Relaxed point defects in GeTi16Ga15Os16Ir16 (Cm)

Each is one defect in a periodic cell, named by the atoms that it adds and removes. Nearby atoms may have rearranged, and its site needn't be the most stable one. Unless it was free, the lattice is the bulk crystal's, which may come from another functional.

One interstitial H atom (Ga15GeHIr16Os16Ti16), relaxed in r2SCAN with the lattice free:
65
Lattice="6.0883 -0.0466 -8.6625 -6.0897 -8.6624 -0.0471 -6.0623 8.643 0.0654" pbc="T T T"
Ga -0.012 -4.395 -8.679
Ge 6.067 -0.048 -8.645
Ir -4.546 2.095 -8.61
Os -1.487 2.084 -8.626
Ir 1.533 2.084 -8.64
Ti -3.013 4.252 -8.615
Ga 0.023 4.255 -8.611
Ti 3.036 4.267 -8.627
Ir 1.512 -0.191 -6.644
Ga -3.014 -6.525 -6.541
Ti -0.031 -6.55 -6.516
Os -4.554 -4.389 -6.495
Ir -1.529 -4.371 -6.516
Ti -0.011 -2.26 -6.544
Ga -3.044 -2.215 -6.501
Os -4.555 -0.052 -6.499
Ir -1.493 -0.063 -6.496
Os 4.537 -0.046 -6.521
Ga -3.013 2.104 -6.465
Os -4.542 4.258 -6.456
Ga -3.005 6.4 -6.481
Ti 0.044 2.105 -6.44
Ir -1.488 4.26 -6.446
Ti -0.001 6.454 -6.439
H 1.523 1.032 -5.42
Os -1.549 -6.507 -4.359
Ga -0.009 -4.361 -4.359
Ir 1.507 -2.185 -4.372
Ti 3.013 0.011 -4.365
Ga -6.088 -4.323 -4.316
Ti -3.046 -4.326 -4.318
Ir -4.561 -2.173 -4.337
Os -1.513 -2.189 -4.35
Ga -6.108 -0.033 -4.343
Ti -3.029 -0.027 -4.334
Ga -0.018 -0.036 -4.302
Ir -4.552 2.122 -4.311
Os -1.498 2.134 -4.301
Ti -3.035 4.29 -4.296
Os -1.535 6.464 -4.296
Ir -4.567 -6.393 -4.225
Ti -6.091 -6.468 -2.174
Ti -6.097 -2.181 -2.182
Ga -3.036 -2.179 -2.184
Ti 0.005 -2.184 -2.199
Ir -7.625 -0.011 -2.169
Os -4.566 -0.021 -2.189
Ir -1.519 -0.013 -2.162
Os -4.567 -4.309 -2.146
Os 1.495 0.01 -2.148
Ti -6.074 2.138 -2.145
Ga -3.04 2.142 -2.149
Ga -9.108 2.165 -2.096
Ir -7.574 4.308 -2.111
Os -4.554 4.304 -2.13
Ir -1.538 4.323 -2.123
Ga -3.047 6.488 -2.136
Ir -4.567 -2.227 -0.064
Os -7.625 -2.186 -0.017
Ti -9.107 -0.018 0.014
Ga -6.092 -0.046 -0.048
Ti -3.04 -0.042 -0.033
Os -1.524 2.146 0.009
Os -7.566 6.472 0.036
Ir -4.556 6.481 0.044
